Relaxed crystal structures

CsSc3Te4 (P-3m1), relaxed in r2SCAN+rVV10:
{"group": "P-3m1", "cell": {"a": 4.249, "c": 15.588}, "sites": [["Cs", "1a", 0, 0, 0], ["Sc", "1b", 0, 0, 0.5], ["Sc", "2c", 0, 0, 0.2843], ["Te", "2d", "1/3", "2/3", 0.1827], ["Te", "2d", "1/3", "2/3", 0.6062]]}

KSc3Te4 (P-3m1), relaxed in r2SCAN+rVV10:
{"group": "P-3m1", "cell": {"a": 4.229, "c": 14.89}, "sites": [["K", "1a", 0, 0, 0], ["Sc", "1b", 0, 0, 0.5], ["Sc", "2c", 0, 0, 0.2733], ["Te", "2d", "1/3", "2/3", 0.1658], ["Te", "2d", "1/3", "2/3", 0.6117]]}

CsK2Sc9Te12 (P-31m), relaxed in r2SCAN+rVV10:
{"group": "P-31m", "cell": {"a": 7.335, "c": 15.192}, "sites": [["Cs", "1a", 0, 0, 0], ["K", "2c", "1/3", "2/3", 0], ["Sc", "1b", 0, 0, 0.5], ["Sc", "2d", "1/3", "2/3", 0.5], ["Sc", "2e", 0, 0, 0.2766], ["Sc", "4h", "1/3", "2/3", 0.2784], ["Te", "6k", 0.339, 0, 0.1728], ["Te", "6k", 0.6678, 0, 0.3906]]}

RbK2Sc9Te12 (P-31m), relaxed in r2SCAN+rVV10:
{"group": "P-31m", "cell": {"a": 7.326, "c": 15.024}, "sites": [["Rb", "1a", 0, 0, 0], ["K", "2c", "1/3", "2/3", 0], ["Sc", "1b", 0, 0, 0.5], ["Sc", "2d", "1/3", "2/3", 0.5], ["Sc", "2e", 0, 0, 0.2746], ["Sc", "4h", "1/3", "2/3", 0.2754], ["Te", "6k", 0.3359, 0, 0.1687], ["Te", "6k", 0.6672, 0, 0.3892]]}

KSc3Te4 (R-3m), relaxed in r2SCAN+rVV10:
{"group": "R-3m", "cell": {"a": 4.242, "c": 44.177}, "sites": [["K", "3a", 0, 0, 0], ["Sc", "3b", 0, 0, 0.5], ["Sc", "6c", 0, 0, 0.4237], ["Te", "6c", 0, 0, 0.2787], ["Te", "6c", 0, 0, 0.1292]]}

RbK2Sc9Te12 (C2/m), relaxed in r2SCAN+rVV10:
{"group": "C2/m", "cell": {"a": 7.347, "b": 12.73, "c": 15.065, "beta": 99.37}, "sites": [["Rb", "2a", 0, 0, 0], ["K", "4g", 0, 0.3334, 0], ["Sc", "2d", 0, 0.5, 0.5], ["Sc", "4h", 0, 0.1667, 0.5], ["Sc", "4i", 0.4231, 0, 0.2732], ["Sc", "8j", 0.4253, 0.334, 0.2732], ["Te", "4i", 0.7192, 0, 0.167], ["Te", "8j", 0.7238, 0.3318, 0.1669], ["Te", "4i", 0.1294, 0, 0.3885], ["Te", "8j", 0.1294, 0.3334, 0.3883]]}

Rb3Lu2Sc7Te12 (C2/m), relaxed in r2SCAN+rVV10:
{"group": "C2/m", "cell": {"a": 7.42, "b": 12.85, "c": 15.293, "beta": 99.3}, "sites": [["Rb", "2a", 0, 0, 0], ["Rb", "4g", 0, 0.3361, 0], ["Sc", "2d", 0, 0.5, 0.5], ["Sc", "4h", 0, 0.1668, 0.5], ["Lu", "4i", 0.4239, 0, 0.273], ["Sc", "8j", 0.4264, 0.3331, 0.2783], ["Te", "4i", 0.7316, 0, 0.1716], ["Te", "8j", 0.7198, 0.3295, 0.1708], ["Te", "4i", 0.129, 0, 0.3911], ["Te", "8j", 0.1311, 0.3327, 0.3911]]}

Rb3Lu2Sc7Te12 (C2/m), relaxed in PBEsol:
{"group": "C2/m", "cell": {"a": 7.32, "b": 12.677, "c": 15.281, "beta": 99.19}, "sites": [["Rb", "2a", 0, 0, 0], ["Rb", "4g", 0, 0.3363, 0], ["Sc", "2d", 0, 0.5, 0.5], ["Sc", "4h", 0, 0.1668, 0.5], ["Lu", "4i", 0.4238, 0, 0.2731], ["Sc", "8j", 0.4264, 0.3331, 0.2783], ["Te", "4i", 0.7325, 0, 0.1716], ["Te", "8j", 0.7192, 0.329, 0.1707], ["Te", "4i", 0.1286, 0, 0.3912], ["Te", "8j", 0.1313, 0.3325, 0.3912]]}

Cs3Lu2Sc7Te12 (C2/m), relaxed in r2SCAN+rVV10:
{"group": "C2/m", "cell": {"a": 7.426, "b": 12.86, "c": 15.704, "beta": 99.06}, "sites": [["Cs", "2a", 0, 0, 0], ["Cs", "4g", 0, 0.3361, 0], ["Sc", "2d", 0, 0.5, 0.5], ["Sc", "4h", 0, 0.1668, 0.5], ["Lu", "4i", 0.4259, 0, 0.279], ["Sc", "8j", 0.4284, 0.3331, 0.2841], ["Te", "4i", 0.7347, 0, 0.1808], ["Te", "8j", 0.7228, 0.3294, 0.1799], ["Te", "4i", 0.1301, 0, 0.3941], ["Te", "8j", 0.1321, 0.3327, 0.394]]}

CsK2Sc9Te12 (C2/m), relaxed in r2SCAN+rVV10:
{"group": "C2/m", "cell": {"a": 7.359, "b": 12.745, "c": 15.225, "beta": 99.26}, "sites": [["Cs", "2a", 0, 0, 0], ["K", "4g", 0, 0.3334, 0], ["Sc", "2d", 0, 0.5, 0.5], ["Sc", "4h", 0, 0.1668, 0.5], ["Sc", "4i", 0.4224, 0, 0.276], ["Sc", "8j", 0.427, 0.3347, 0.276], ["Te", "4i", 0.7171, 0, 0.1712], ["Te", "8j", 0.7271, 0.3299, 0.1711], ["Te", "4i", 0.13, 0, 0.3901], ["Te", "8j", 0.13, 0.3334, 0.3897]]}

CsK2Sc9Te12 (P-3m1), relaxed in r2SCAN+rVV10:
{"group": "P-3m1", "cell": {"a": 4.247, "c": 44.911}, "sites": [["Cs", "1a", 0, 0, 0], ["K", "2d", "1/3", "2/3", 0.6638], ["Sc", "2d", "1/3", "2/3", 0.0974], ["Sc", "2d", "1/3", "2/3", 0.1725], ["Sc", "2d", "1/3", "2/3", 0.2474], ["Sc", "2c", 0, 0, 0.4251], ["Sc", "1b", 0, 0, 0.5], ["Te", "2d", "1/3", "2/3", 0.9375], ["Te", "2c", 0, 0, 0.1356], ["Te", "2d", "1/3", "2/3", 0.7907], ["Te", "2c", 0, 0, 0.2825], ["Te", "2d", "1/3", "2/3", 0.39], ["Te", "2d", "1/3", "2/3", 0.5369]]}
